Relaxed structures from a DFT study of CH2OH adsorbed on Ru(10-15) precovered with 1.8 PhEt per nm²

They can include metastable forms and reference structures, such as a clean host or a free molecule. Learned potentials proposed many of the starting structures, and made any amorphous part.

A slab (C24H30Ru100), relaxed in rev-vdW-DF2 with the first 50 atoms held:
154
Lattice="14.2115 0 0 -6.4626 11.9131 0 0 0 27.5" pbc="T T F"
Ru 7.378 0.919 6
Ru 6.086 3.301 6
Ru 4.793 5.684 6
Ru 3.501 8.067 6
Ru 2.208 10.449 6
Ru 0.273 0.148 6.134
Ru -1.02 2.53 6.134
Ru -2.312 4.913 6.134
Ru -3.605 7.296 6.134
Ru -4.897 9.678 6.134
Ru 4.793 1.058 6.803
Ru 3.501 3.441 6.803
Ru 2.208 5.824 6.803
Ru 0.916 8.206 6.803
Ru -0.377 10.589 6.803
Ru 11.899 0.287 6.937
Ru 10.607 2.67 6.937
Ru 9.314 5.053 6.937
Ru 8.022 7.435 6.937
Ru 6.729 9.818 6.937
Ru 2.208 1.198 7.607
Ru 0.916 3.581 7.607
Ru -0.377 5.963 7.607
Ru -1.669 8.346 7.607
Ru -2.962 10.729 7.607
Ru 9.314 0.427 7.741
Ru 8.022 2.81 7.741
Ru 6.729 5.192 7.741
Ru 5.437 7.575 7.741
Ru 4.144 9.957 7.741
Ru -0.377 1.338 8.41
Ru -1.669 3.72 8.41
Ru -2.962 6.103 8.41
Ru -4.254 8.485 8.41
Ru -5.547 10.868 8.41
Ru 6.729 0.567 8.544
Ru 5.437 2.949 8.544
Ru 4.144 5.332 8.544
Ru 2.852 7.714 8.544
Ru 1.559 10.097 8.544
Ru 11.25 1.477 9.214
Ru 9.957 3.86 9.214
Ru 8.665 6.242 9.214
Ru 7.372 8.625 9.214
Ru 6.08 11.008 9.214
Ru 4.144 0.706 9.348
Ru 2.852 3.089 9.348
Ru 1.559 5.471 9.348
Ru 0.267 7.854 9.348
Ru -1.026 10.237 9.348
Ru 8.664 1.614 10.031
Ru 7.378 4.004 10.006
Ru 6.088 6.392 10.004
Ru 4.8 8.765 10.006
Ru 3.498 11.151 10.011
Ru 1.57 0.849 10.117
Ru 0.281 3.236 10.131
Ru -1.016 5.613 10.127
Ru -2.308 7.997 10.114
Ru -3.598 10.387 10.129
Ru 6.087 1.762 10.773
Ru 4.792 4.142 10.785
Ru 3.499 6.528 10.789
Ru 2.208 8.908 10.789
Ru 0.91 11.287 10.785
Ru 10.592 5.744 10.918
Ru 9.307 8.122 10.922
Ru 13.188 0.984 10.951
Ru 11.889 3.345 10.959
Ru 8.004 10.525 10.954
Ru 3.472 1.881 11.639
Ru 2.192 4.271 11.646
Ru 0.892 6.657 11.65
Ru -0.402 9.039 11.644
Ru -1.702 11.411 11.605
Ru 10.583 1.128 11.704
Ru 9.292 3.496 11.715
Ru 7.993 5.872 11.74
Ru 6.709 8.264 11.728
Ru 5.412 10.636 11.715
Ru 0.928 2.048 12.311
Ru -0.401 4.384 12.328
Ru -3.013 9.205 12.326
Ru -4.278 11.535 12.326
Ru -1.713 6.806 12.367
Ru 6.679 3.653 12.451
Ru 5.394 6.012 12.467
Ru 4.109 8.389 12.466
Ru 2.826 10.753 12.453
Ru 7.987 1.255 12.582
Ru 11.303 4.6 13.128
Ru 9.95 6.987 13.123
Ru 8.703 9.352 13.068
Ru 12.628 2.184 13.169
Ru 4.17 3.852 13.216
Ru 2.906 6.196 13.223
Ru 1.63 8.544 13.221
Ru 7.451 11.713 13.168
Ru 5.361 1.47 13.279
Ru 0.297 10.85 13.299
C -1.706 6.938 14.586
H 4.691 11.393 14.625
C 8.401 0.679 14.783
H 2.192 2.013 14.843
C 7.767 1.955 14.772
H 8.39 2.852 14.828
H -0.728 7.4 14.758
C -2.878 7.778 14.809
C 12.06 0.044 14.854
H 9.486 0.655 14.87
C -1.837 5.52 14.914
H -2.71 8.862 14.899
C 11.97 1.461 15.09
C 6.36 2.066 15.146
H 1.086 4.224 15.186
H -0.919 4.994 15.176
C 9.942 5.823 15.219
H 7.227 7.176 15.169
H 8.953 9.088 15.248
C 6.771 11.218 15.157
C 1.227 11.377 15.209
C 11.106 4.961 15.254
C 10.079 7.25 15.262
H 6.707 10.143 15.329
C 0.236 0.04 15.365
C 5.612 0.872 15.38
C 0.216 1.463 15.438
H 11.005 1.901 15.35
C -1.02 2.168 15.367
H 1.29 8.426 15.4
C -0.197 11.493 15.368
H 6.002 3.024 15.529
H 8.977 5.385 15.478
H 3.02 10.236 15.512
C 1.524 2.161 15.721
H -5.313 11.434 15.661
H 4.623 0.942 15.842
H -1.059 3.178 15.768
H 11.034 4.009 15.785
H -0.747 10.66 15.817
C 9.042 8.159 15.883
C 1.459 3.647 16.049
C 2.054 10.395 16.023
C 7.663 7.548 16.11
H 2.469 4.028 16.267
C 1.435 9.037 16.324
H 2.018 1.611 16.544
H 6.975 8.294 16.531
H 7.714 6.715 16.827
H 9.444 8.544 16.842
H 0.449 9.113 16.808
H 0.824 3.854 16.924
H 2.095 8.446 16.975
H 2.29 10.893 16.985

A slab (C24H30Ru100), relaxed in rev-vdW-DF2 with the first 50 atoms held:
154
Lattice="14.2115 0 0 -6.4626 11.9131 0 0 0 27.5" pbc="T T F"
Ru 7.378 0.919 6
Ru 6.086 3.301 6
Ru 4.793 5.684 6
Ru 3.501 8.067 6
Ru 2.208 10.449 6
Ru 0.273 0.148 6.134
Ru -1.02 2.53 6.134
Ru -2.312 4.913 6.134
Ru -3.605 7.296 6.134
Ru -4.897 9.678 6.134
Ru 4.793 1.058 6.803
Ru 3.501 3.441 6.803
Ru 2.208 5.824 6.803
Ru 0.916 8.206 6.803
Ru -0.377 10.589 6.803
Ru 11.899 0.287 6.937
Ru 10.607 2.67 6.937
Ru 9.314 5.053 6.937
Ru 8.022 7.435 6.937
Ru 6.729 9.818 6.937
Ru 2.208 1.198 7.607
Ru 0.916 3.581 7.607
Ru -0.377 5.963 7.607
Ru -1.669 8.346 7.607
Ru -2.962 10.729 7.607
Ru 9.314 0.427 7.741
Ru 8.022 2.81 7.741
Ru 6.729 5.192 7.741
Ru 5.437 7.575 7.741
Ru 4.144 9.957 7.741
Ru -0.377 1.338 8.41
Ru -1.669 3.72 8.41
Ru -2.962 6.103 8.41
Ru -4.254 8.485 8.41
Ru -5.547 10.868 8.41
Ru 6.729 0.567 8.544
Ru 5.437 2.949 8.544
Ru 4.144 5.332 8.544
Ru 2.852 7.714 8.544
Ru 1.559 10.097 8.544
Ru 11.25 1.477 9.214
Ru 9.957 3.86 9.214
Ru 8.665 6.242 9.214
Ru 7.372 8.625 9.214
Ru 6.08 11.008 9.214
Ru 4.144 0.706 9.348
Ru 2.852 3.089 9.348
Ru 1.559 5.471 9.348
Ru 0.267 7.854 9.348
Ru -1.026 10.237 9.348
Ru 8.664 1.615 10.027
Ru 7.374 4.002 10.009
Ru 6.089 6.392 10.008
Ru 4.8 8.766 10.009
Ru 3.498 11.148 10.011
Ru 1.572 0.852 10.116
Ru 0.274 3.237 10.132
Ru -1.016 5.612 10.135
Ru -2.308 7.992 10.115
Ru -3.596 10.383 10.123
Ru 6.09 1.759 10.773
Ru 4.789 4.139 10.787
Ru 3.504 6.527 10.789
Ru 2.208 8.904 10.79
Ru 0.912 11.28 10.778
Ru 13.189 0.982 10.946
Ru 10.598 5.757 10.942
Ru 9.303 8.116 10.944
Ru 11.881 3.358 10.973
Ru 8.002 10.525 10.956
Ru 3.477 1.884 11.639
Ru 2.189 4.271 11.646
Ru 0.887 6.653 11.646
Ru -0.409 9.045 11.641
Ru -1.705 11.421 11.608
Ru 10.585 1.128 11.7
Ru 9.293 3.489 11.699
Ru 7.988 5.886 11.716
Ru 6.711 8.268 11.728
Ru 5.412 10.64 11.718
Ru 0.924 2.045 12.311
Ru -0.415 4.406 12.34
Ru -1.668 6.811 12.326
Ru -2.999 9.195 12.313
Ru -4.269 11.538 12.32
Ru 6.664 3.647 12.458
Ru 5.392 6.007 12.469
Ru 4.1 8.386 12.47
Ru 2.829 10.749 12.455
Ru 7.992 1.236 12.562
Ru 8.726 9.367 13.07
Ru 12.605 2.18 13.159
Ru 4.17 3.85 13.221
Ru 11.288 4.622 13.158
Ru 2.905 6.192 13.223
Ru 9.994 7.019 13.191
Ru 1.614 8.531 13.22
Ru 7.451 11.72 13.172
Ru 5.388 1.465 13.292
Ru 0.275 10.845 13.291
C 7.966 1.763 14.74
H 8.419 4.504 14.704
H 4.844 11.16 14.682
H 9.523 0.263 14.829
C 8.445 0.42 14.777
H 2.03 2.392 14.803
H 8.701 2.565 14.82
C 9.278 5.15 14.894
C 5.686 11.831 14.867
C 11.904 1.333 15.031
C 6.58 2.041 15.115
H 0.587 4.449 15.064
C 9.008 6.532 15.095
C -2.816 6.902 15.089
H -1.957 7.577 15.147
H -2.711 9.894 15.087
H 10.887 1.664 15.241
C 10.561 4.57 15.186
C -2.537 5.47 15.174
H 7.971 6.866 15.185
C 1.15 11.224 15.231
C 6.933 11.251 15.215
C 0.308 0.222 15.319
C 10.093 7.437 15.34
H 9.051 9.325 15.292
C 5.709 0.95 15.4
C 0.116 1.64 15.394
C 13.017 2.183 15.361
H 0.667 8.389 15.373
C -0.252 11.505 15.37
H 6.329 3.044 15.466
H 2.773 9.846 15.486
H 6.997 10.19 15.464
H 10.619 3.574 15.624
H -1.56 5.176 15.559
H -5.173 11.741 15.585
C 1.33 2.493 15.665
H -1.362 3.179 15.761
H -0.889 10.737 15.808
H 4.753 1.139 15.9
C 1.08 3.972 15.93
C -4.39 8.803 15.92
C 1.845 10.13 16.021
H 2.036 4.497 16.076
C -3.174 9.701 16.07
C 1.03 8.871 16.309
H 1.874 2.04 16.515
H -3.453 10.672 16.505
H -2.426 9.24 16.735
H 0.461 4.132 16.827
H 1.639 8.13 16.844
H 9.324 8.666 16.899
H 0.138 9.085 16.919
H 2.168 10.569 16.986

A slab (C24H30Ru100), relaxed in rev-vdW-DF2 with the first 50 atoms held:
154
Lattice="14.2115 0 0 -6.4626 11.9131 0 0 0 27.5" pbc="T T F"
Ru 7.378 0.919 6
Ru 6.086 3.301 6
Ru 4.793 5.684 6
Ru 3.501 8.067 6
Ru 2.208 10.449 6
Ru 0.273 0.148 6.134
Ru -1.02 2.53 6.134
Ru -2.312 4.913 6.134
Ru -3.605 7.296 6.134
Ru -4.897 9.678 6.134
Ru 4.793 1.058 6.803
Ru 3.501 3.441 6.803
Ru 2.208 5.824 6.803
Ru 0.916 8.206 6.803
Ru -0.377 10.589 6.803
Ru 11.899 0.287 6.937
Ru 10.607 2.67 6.937
Ru 9.314 5.053 6.937
Ru 8.022 7.435 6.937
Ru 6.729 9.818 6.937
Ru 2.208 1.198 7.607
Ru 0.916 3.581 7.607
Ru -0.377 5.963 7.607
Ru -1.669 8.346 7.607
Ru -2.962 10.729 7.607
Ru 9.314 0.427 7.741
Ru 8.022 2.81 7.741
Ru 6.729 5.192 7.741
Ru 5.437 7.575 7.741
Ru 4.144 9.957 7.741
Ru -0.377 1.338 8.41
Ru -1.669 3.72 8.41
Ru -2.962 6.103 8.41
Ru -4.254 8.485 8.41
Ru -5.547 10.868 8.41
Ru 6.729 0.567 8.544
Ru 5.437 2.949 8.544
Ru 4.144 5.332 8.544
Ru 2.852 7.714 8.544
Ru 1.559 10.097 8.544
Ru 11.25 1.477 9.214
Ru 9.957 3.86 9.214
Ru 8.665 6.242 9.214
Ru 7.372 8.625 9.214
Ru 6.08 11.008 9.214
Ru 4.144 0.706 9.348
Ru 2.852 3.089 9.348
Ru 1.559 5.471 9.348
Ru 0.267 7.854 9.348
Ru -1.026 10.237 9.348
Ru 8.666 1.616 10.022
Ru 7.373 4.003 10.008
Ru 6.09 6.393 10.008
Ru 4.799 8.766 10.009
Ru 3.498 11.149 10.012
Ru 1.573 0.854 10.115
Ru 0.276 3.236 10.131
Ru -1.015 5.614 10.136
Ru -2.307 7.992 10.115
Ru -3.595 10.383 10.123
Ru 6.088 1.762 10.771
Ru 4.79 4.14 10.788
Ru 3.503 6.529 10.79
Ru 2.203 8.905 10.789
Ru 0.91 11.281 10.778
Ru 13.192 0.981 10.946
Ru 10.602 5.754 10.938
Ru 11.883 3.356 10.97
Ru 9.296 8.115 10.95
Ru 8 10.524 10.953
Ru 3.481 1.884 11.643
Ru 2.19 4.273 11.646
Ru 0.884 6.656 11.649
Ru -0.409 9.044 11.643
Ru -1.705 11.426 11.615
Ru 10.588 1.131 11.698
Ru 9.295 3.49 11.696
Ru 7.99 5.883 11.719
Ru 6.71 8.271 11.723
Ru 5.412 10.64 11.72
Ru 0.928 2.046 12.31
Ru -0.407 4.402 12.338
Ru -1.67 6.818 12.33
Ru -3.006 9.199 12.313
Ru -4.269 11.536 12.319
Ru 8.002 1.244 12.545
Ru 6.662 3.649 12.461
Ru 5.39 6.009 12.469
Ru 4.094 8.391 12.471
Ru 2.824 10.744 12.459
Ru 11.304 4.621 13.149
Ru 8.734 9.373 13.071
Ru 12.613 2.179 13.159
Ru 4.165 3.855 13.223
Ru 2.9 6.202 13.226
Ru 9.973 7.003 13.185
Ru 1.615 8.543 13.225
Ru 7.458 11.721 13.17
Ru 5.395 1.468 13.299
Ru 0.254 10.866 13.278
C 8.509 0.47 14.737
C 8.076 1.827 14.689
H 8.828 2.614 14.743
H 4.881 11.157 14.723
H 9.579 0.266 14.77
H 2.088 2.384 14.814
H 8.461 4.614 14.801
C 9.342 5.246 14.939
H 6.973 6.546 14.917
C 5.726 11.831 14.888
C 11.947 1.335 15.048
C -2.692 6.917 14.993
H -1.819 7.58 14.99
C 6.699 2.137 15.059
H 0.655 4.45 15.059
C -2.45 5.486 15.139
H -2.925 10.698 15.123
C 10.619 4.624 15.19
C 9.094 6.633 15.179
H 7.594 8.16 15.223
C 1.16 11.324 15.18
C 6.979 11.253 15.222
C 0.355 0.223 15.311
H 10.935 1.669 15.28
C -3.973 7.487 15.285
C 5.804 1.087 15.415
C 0.165 1.641 15.389
C -1.146 2.185 15.358
H 6.465 3.157 15.372
C -0.222 11.617 15.429
H -1.474 5.175 15.513
C 7.708 7.101 15.528
H 7.054 10.196 15.479
H -4.074 8.527 15.597
H 1.613 10.436 15.631
H -5.126 11.737 15.57
C 1.379 2.49 15.668
H 10.657 3.636 15.651
H -1.31 3.182 15.759
H -0.765 9.587 15.841
H 4.884 1.347 15.946
C 1.134 3.969 15.931
H 2.09 4.489 16.091
C -1.035 10.595 16.2
C -2.549 10.773 16.158
H 1.911 2.034 16.525
H -2.86 11.748 16.563
H 0.505 4.132 16.82
H -3.036 10.002 16.774
C 7.396 6.937 17.02
H 6.375 7.281 17.241
H 7.473 5.881 17.322
H -0.695 10.642 17.255
H 8.097 7.516 17.641

A slab (C25H33ORu100), relaxed in rev-vdW-DF2 with the first 50 atoms held:
159
Lattice="14.2115 0 0 -6.4626 11.9131 0 0 0 25" pbc="T T F"
Ru 7.378 0.919 6
Ru 6.086 3.301 6
Ru 4.793 5.684 6
Ru 3.501 8.067 6
Ru 2.208 10.449 6
Ru 0.273 0.148 6.134
Ru -1.02 2.53 6.134
Ru -2.312 4.913 6.134
Ru -3.605 7.296 6.134
Ru -4.897 9.678 6.134
Ru 4.793 1.058 6.803
Ru 3.501 3.441 6.803
Ru 2.208 5.824 6.803
Ru 0.916 8.206 6.803
Ru -0.377 10.589 6.803
Ru 11.899 0.287 6.937
Ru 10.607 2.67 6.937
Ru 9.314 5.053 6.937
Ru 8.022 7.435 6.937
Ru 6.729 9.818 6.937
Ru 2.208 1.198 7.607
Ru 0.916 3.581 7.607
Ru -0.377 5.963 7.607
Ru -1.669 8.346 7.607
Ru -2.962 10.729 7.607
Ru 9.314 0.427 7.741
Ru 8.022 2.81 7.741
Ru 6.729 5.192 7.741
Ru 5.437 7.575 7.741
Ru 4.144 9.957 7.741
Ru -0.377 1.338 8.411
Ru -1.669 3.72 8.411
Ru -2.962 6.103 8.411
Ru -4.254 8.485 8.411
Ru -5.547 10.868 8.411
Ru 6.729 0.567 8.544
Ru 5.437 2.949 8.544
Ru 4.144 5.332 8.544
Ru 2.852 7.714 8.544
Ru 1.559 10.097 8.544
Ru 11.25 1.477 9.214
Ru 9.957 3.86 9.214
Ru 8.665 6.242 9.214
Ru 7.372 8.625 9.214
Ru 6.08 11.008 9.214
Ru 4.144 0.706 9.348
Ru 2.852 3.089 9.348
Ru 1.559 5.471 9.348
Ru 0.267 7.854 9.348
Ru -1.026 10.237 9.348
Ru 8.674 1.627 10.01
Ru 7.379 4 10.013
Ru 6.082 6.385 10.012
Ru 4.789 8.763 10.022
Ru 3.497 11.148 10.008
Ru 1.568 0.846 10.139
Ru 0.275 3.225 10.112
Ru -1.01 5.616 10.124
Ru -2.304 8.001 10.116
Ru -3.603 10.382 10.132
Ru 6.1 1.764 10.783
Ru 4.783 4.132 10.785
Ru 3.497 6.513 10.773
Ru 2.211 8.907 10.771
Ru 0.912 11.288 10.783
Ru 13.189 0.987 10.938
Ru 11.884 3.348 10.949
Ru 9.315 8.131 10.946
Ru 10.584 5.756 10.953
Ru 8.007 10.505 10.974
Ru 3.467 1.901 11.625
Ru 2.174 4.276 11.638
Ru 0.879 6.659 11.614
Ru -0.398 9.035 11.648
Ru -1.689 11.42 11.64
Ru 10.57 1.118 11.719
Ru 9.292 3.505 11.722
Ru 7.991 5.874 11.719
Ru 6.711 8.278 11.698
Ru 5.419 10.636 11.698
Ru 0.917 2.05 12.329
Ru -0.422 4.429 12.316
Ru -1.69 6.771 12.319
Ru -2.949 9.19 12.314
Ru -4.282 11.549 12.345
Ru 7.98 1.241 12.468
Ru 6.708 3.627 12.462
Ru 5.402 5.961 12.461
Ru 4.122 8.393 12.548
Ru 2.783 10.791 12.459
Ru 11.323 4.604 13.071
Ru 5.465 1.403 13.247
Ru 12.553 2.232 13.187
Ru 10.037 6.946 13.171
Ru 8.738 9.322 13.161
Ru 0.291 11.001 13.217
Ru 7.429 11.771 13.156
Ru 4.187 3.813 13.285
Ru 2.841 6.105 13.273
Ru 1.513 8.614 13.299
H 7.385 6.414 14.645
H 2.93 1.795 14.685
C 4.608 7.638 14.745
C 4.162 8.99 14.696
H 9.522 1.748 14.845
C 8.248 7.054 14.848
H 5.679 7.445 14.789
H 4.908 9.78 14.759
H 4.566 11.733 14.757
C 11.902 0.457 14.916
H -1.785 9.382 14.863
C -0.151 2.15 15.032
C 4.656 2.622 14.984
C 8.054 8.473 15.036
H 5.374 1.696 15.132
H 0.711 2.825 15.061
H -0.34 5.867 15.098
C 2.782 9.288 15.066
C 0.102 0.719 15.167
C 11.634 1.839 15.162
H 10.125 3.354 15.222
C 9.47 6.419 15.189
C 3.729 6.57 15.181
H -3.15 11.46 15.195
C 6.717 11.759 15.187
C -1.444 2.703 15.299
C -3.587 7.253 15.345
H 7.052 8.836 15.27
O 3.337 2.313 15.421
H 9.497 5.351 15.409
C 2.344 6.849 15.43
C 1.896 8.227 15.419
C -3.722 8.673 15.427
C -5.009 9.276 15.363
H 2.54 10.304 15.386
C 10.237 2.287 15.494
H 1.068 0.41 15.571
H -1.562 3.74 15.617
H 4.184 5.687 15.638
H -2.63 6.811 15.625
H 6.758 10.77 15.645
H 5.091 3.33 15.71
C -2.48 9.471 15.729
H -5.14 10.277 15.77
H 1.841 4.809 15.852
H 0.969 8.478 15.942
C 0.026 5.963 16.136
C -2.69 10.941 16.052
C 1.543 5.815 16.195
H -1.724 11.433 16.24
H -0.308 6.937 16.523
H -1.954 8.965 16.56
H -0.45 5.19 16.758
H -3.325 11.088 16.939
C 9.888 2.067 16.969
H 9.961 1.001 17.235
H 8.859 2.398 17.176
H 1.869 5.878 17.253
H 10.569 2.625 17.631

A slab (C25H33ORu100), relaxed in rev-vdW-DF2 with the first 50 atoms held:
159
Lattice="14.2115 0 0 -6.4626 11.9131 0 0 0 25" pbc="T T F"
Ru 7.378 0.919 6
Ru 6.086 3.301 6
Ru 4.793 5.684 6
Ru 3.501 8.067 6
Ru 2.208 10.449 6
Ru 0.273 0.148 6.134
Ru -1.02 2.53 6.134
Ru -2.312 4.913 6.134
Ru -3.605 7.296 6.134
Ru -4.897 9.678 6.134
Ru 4.793 1.058 6.803
Ru 3.501 3.441 6.803
Ru 2.208 5.824 6.803
Ru 0.916 8.206 6.803
Ru -0.377 10.589 6.803
Ru 11.899 0.287 6.937
Ru 10.607 2.67 6.937
Ru 9.314 5.053 6.937
Ru 8.022 7.435 6.937
Ru 6.729 9.818 6.937
Ru 2.208 1.198 7.607
Ru 0.916 3.581 7.607
Ru -0.377 5.963 7.607
Ru -1.669 8.346 7.607
Ru -2.962 10.729 7.607
Ru 9.314 0.427 7.741
Ru 8.022 2.81 7.741
Ru 6.729 5.192 7.741
Ru 5.437 7.575 7.741
Ru 4.144 9.957 7.741
Ru -0.377 1.338 8.411
Ru -1.669 3.72 8.411
Ru -2.962 6.103 8.411
Ru -4.254 8.485 8.411
Ru -5.547 10.868 8.411
Ru 6.729 0.567 8.544
Ru 5.437 2.949 8.544
Ru 4.144 5.332 8.544
Ru 2.852 7.714 8.544
Ru 1.559 10.097 8.544
Ru 11.25 1.477 9.214
Ru 9.957 3.86 9.214
Ru 8.665 6.242 9.214
Ru 7.372 8.625 9.214
Ru 6.08 11.008 9.214
Ru 4.144 0.706 9.348
Ru 2.852 3.089 9.348
Ru 1.559 5.471 9.348
Ru 0.267 7.854 9.348
Ru -1.026 10.237 9.348
Ru 8.674 1.627 10.01
Ru 7.38 4.001 10.014
Ru 6.083 6.384 10.014
Ru 4.789 8.763 10.021
Ru 3.497 11.148 10.008
Ru 1.568 0.848 10.138
Ru 0.275 3.227 10.112
Ru -1.008 5.617 10.126
Ru -2.304 8.002 10.117
Ru -3.602 10.381 10.132
Ru 6.1 1.764 10.783
Ru 4.784 4.133 10.786
Ru 3.499 6.513 10.773
Ru 2.212 8.906 10.773
Ru 0.912 11.288 10.783
Ru 13.187 0.987 10.939
Ru 11.884 3.35 10.949
Ru 10.583 5.758 10.949
Ru 9.315 8.132 10.936
Ru 8.004 10.508 10.967
Ru 3.468 1.9 11.621
Ru 2.177 4.273 11.642
Ru 0.88 6.659 11.616
Ru -0.398 9.034 11.648
Ru -1.689 11.421 11.635
Ru 10.569 1.117 11.719
Ru 9.293 3.505 11.722
Ru 7.992 5.871 11.727
Ru 6.709 8.277 11.702
Ru 5.42 10.637 11.697
Ru 0.915 2.05 12.327
Ru -0.424 4.429 12.317
Ru -1.683 6.767 12.318
Ru -2.952 9.19 12.319
Ru -4.285 11.559 12.339
Ru 7.98 1.242 12.468
Ru 6.703 3.628 12.466
Ru 5.407 5.96 12.466
Ru 4.126 8.393 12.545
Ru 2.782 10.79 12.459
Ru 11.317 4.607 13.069
Ru 5.47 1.392 13.249
Ru 12.549 2.235 13.188
Ru 10.036 6.956 13.164
Ru 8.73 9.333 13.152
Ru 0.292 10.998 13.217
Ru 7.43 11.776 13.156
Ru 4.178 3.802 13.29
Ru 2.846 6.098 13.274
Ru 1.518 8.611 13.3
H 2.912 1.604 14.6
C 4.641 7.631 14.731
C 4.185 8.98 14.692
H 4.558 11.737 14.746
H 9.502 1.736 14.835
H 7.546 6.385 14.809
H 5.715 7.443 14.759
H 4.925 9.776 14.753
C 11.889 0.466 14.909
C 8.381 7.079 14.931
C -0.175 2.171 15.033
C 4.575 2.522 14.965
H -1.618 9.441 14.978
H 5.37 1.651 15.122
H 0.687 2.846 15.063
H -0.284 5.805 15.111
C 8.107 8.494 15.07
C 2.803 9.266 15.067
C 0.086 0.741 15.167
C 11.613 1.846 15.158
H 10.088 3.351 15.201
C 9.658 6.541 15.249
C 3.77 6.556 15.17
H -2.734 10.8 15.157
C 6.708 11.773 15.183
C -1.471 2.716 15.3
C -3.447 7.452 15.252
H 7.092 8.808 15.319
C -3.671 8.868 15.262
C -5.001 9.379 15.314
O 3.286 2.088 15.377
C 2.385 6.824 15.428
C 1.925 8.198 15.416
H 2.556 10.28 15.393
C 10.212 2.287 15.481
H 9.773 5.495 15.539
H -2.442 7.089 15.474
C -2.511 9.788 15.534
H 1.053 0.444 15.578
H -1.597 3.752 15.617
H 4.237 5.675 15.619
H 6.751 10.785 15.645
H 4.943 3.245 15.716
H -5.157 10.376 15.726
H 1.909 4.78 15.87
H 1 8.441 15.946
C 0.081 5.911 16.148
C 1.6 5.785 16.206
H -0.267 6.883 16.532
H -0.383 5.135 16.773
C 9.86 2.075 16.957
C -2.185 9.851 17.035
H 9.942 1.011 17.23
H 8.827 2.398 17.158
H -1.334 10.527 17.208
H 1.926 5.863 17.263
H -1.923 8.858 17.43
H 10.533 2.643 17.617
H -3.043 10.229 17.612

A slab (C25H33ORu100), relaxed in rev-vdW-DF2 with the first 50 atoms held:
159
Lattice="14.2115 0 0 -6.4626 11.9131 0 0 0 25" pbc="T T F"
Ru 7.378 0.919 6
Ru 6.086 3.301 6
Ru 4.793 5.684 6
Ru 3.501 8.067 6
Ru 2.208 10.449 6
Ru 0.273 0.148 6.134
Ru -1.02 2.53 6.134
Ru -2.312 4.913 6.134
Ru -3.605 7.296 6.134
Ru -4.897 9.678 6.134
Ru 4.793 1.058 6.803
Ru 3.501 3.441 6.803
Ru 2.208 5.824 6.803
Ru 0.916 8.206 6.803
Ru -0.377 10.589 6.803
Ru 11.899 0.287 6.937
Ru 10.607 2.67 6.937
Ru 9.314 5.053 6.937
Ru 8.022 7.435 6.937
Ru 6.729 9.818 6.937
Ru 2.208 1.198 7.607
Ru 0.916 3.581 7.607
Ru -0.377 5.963 7.607
Ru -1.669 8.346 7.607
Ru -2.962 10.729 7.607
Ru 9.314 0.427 7.741
Ru 8.022 2.81 7.741
Ru 6.729 5.192 7.741
Ru 5.437 7.575 7.741
Ru 4.144 9.957 7.741
Ru -0.377 1.338 8.411
Ru -1.669 3.72 8.411
Ru -2.962 6.103 8.411
Ru -4.254 8.485 8.411
Ru -5.547 10.868 8.411
Ru 6.729 0.567 8.544
Ru 5.437 2.949 8.544
Ru 4.144 5.332 8.544
Ru 2.852 7.714 8.544
Ru 1.559 10.097 8.544
Ru 11.25 1.477 9.214
Ru 9.957 3.86 9.214
Ru 8.665 6.242 9.214
Ru 7.372 8.625 9.214
Ru 6.08 11.008 9.214
Ru 4.144 0.706 9.348
Ru 2.852 3.089 9.348
Ru 1.559 5.471 9.348
Ru 0.267 7.854 9.348
Ru -1.026 10.237 9.348
Ru 8.669 1.619 10.01
Ru 7.369 4 10.017
Ru 6.09 6.387 10.011
Ru 4.79 8.77 10.007
Ru 3.498 11.143 10.008
Ru 1.569 0.858 10.133
Ru 0.281 3.234 10.121
Ru -1.012 5.618 10.133
Ru -2.312 7.993 10.125
Ru -3.603 10.385 10.114
Ru 6.083 1.764 10.756
Ru 4.794 4.139 10.786
Ru 3.494 6.525 10.774
Ru 2.204 8.906 10.786
Ru 0.905 11.288 10.787
Ru 11.895 3.371 10.948
Ru 9.296 8.125 10.919
Ru 8.015 10.506 10.92
Ru 13.172 0.995 10.952
Ru 10.592 5.73 10.958
Ru 3.475 1.881 11.616
Ru -0.409 9.041 11.617
Ru -1.688 11.412 11.632
Ru 10.574 1.1 11.713
Ru 9.284 3.505 11.703
Ru 2.194 4.258 11.665
Ru 7.997 5.874 11.719
Ru 0.893 6.654 11.653
Ru 6.703 8.258 11.743
Ru 5.411 10.645 11.728
Ru 0.879 2.007 12.331
Ru -0.367 4.43 12.316
Ru -1.698 6.762 12.33
Ru -4.303 11.588 12.331
Ru -3.002 9.188 12.355
Ru 7.986 1.22 12.456
Ru 6.659 3.612 12.538
Ru 5.395 6.045 12.46
Ru 4.103 8.4 12.458
Ru 2.831 10.784 12.461
Ru 10.007 6.997 13.131
Ru 8.651 9.371 13.128
Ru 7.407 11.737 13.069
Ru 12.595 2.182 13.162
Ru 11.314 4.57 13.17
Ru 2.875 6.222 13.203
Ru 5.459 1.341 13.283
Ru 4.096 3.823 13.338
Ru 1.603 8.529 13.284
Ru 0.323 10.966 13.259
H 9.662 1.981 14.601
H 6.186 6.461 14.553
C -2.934 9.333 14.553
H -1.943 9.769 14.712
C -4.065 10.226 14.745
C 10.596 2.495 14.842
C 6.578 3.616 14.818
H -3.849 11.306 14.793
H 7.579 4.046 14.947
H 0.824 4.255 14.905
C -3.128 7.926 14.903
C 0.743 9.639 14.963
C 11.749 1.707 15.103
C 6.434 2.196 15.147
C 10.57 3.904 15.091
H 2.691 9.896 15.136
H 11.643 0.63 15.235
C 5.469 4.506 15.171
H -0.209 6.509 15.172
H -2.237 7.364 15.182
C 8.669 8.357 15.249
C 8.879 9.774 15.241
H 7.826 11.659 15.182
C 4.001 2.554 15.295
H 9.616 4.387 15.31
C 9.789 7.435 15.256
H 6.023 9.832 15.337
H 0.503 10.726 15.257
H 7.325 1.637 15.438
C 5.143 1.658 15.399
C -1.225 2.386 15.371
C -2.394 4.561 15.378
H 3.791 6.815 15.424
H 0 8.991 15.448
H 3.007 2.139 15.474
C -1.189 3.807 15.457
C 4.202 3.959 15.504
C 5.799 5.95 15.475
O 2.026 9.254 15.493
H 7.7 7.977 15.571
H -0.349 1.829 15.707
C 0.143 4.45 15.763
H -2.398 5.573 15.776
H 9.681 6.492 15.8
H 5.024 0.688 15.889
C 7.921 10.763 15.864
H 3.422 4.573 15.954
C 0.134 5.945 16.056
C 4.679 6.776 16.088
H 6.677 5.948 16.152
H 4.995 7.818 16.23
C 6.541 10.227 16.226
H 1.153 6.298 16.279
H 0.59 3.898 16.612
H 5.921 11.023 16.662
H -5.81 11.192 16.766
H -0.503 6.197 16.918
H 6.617 9.427 16.978
H 4.361 6.374 17.063
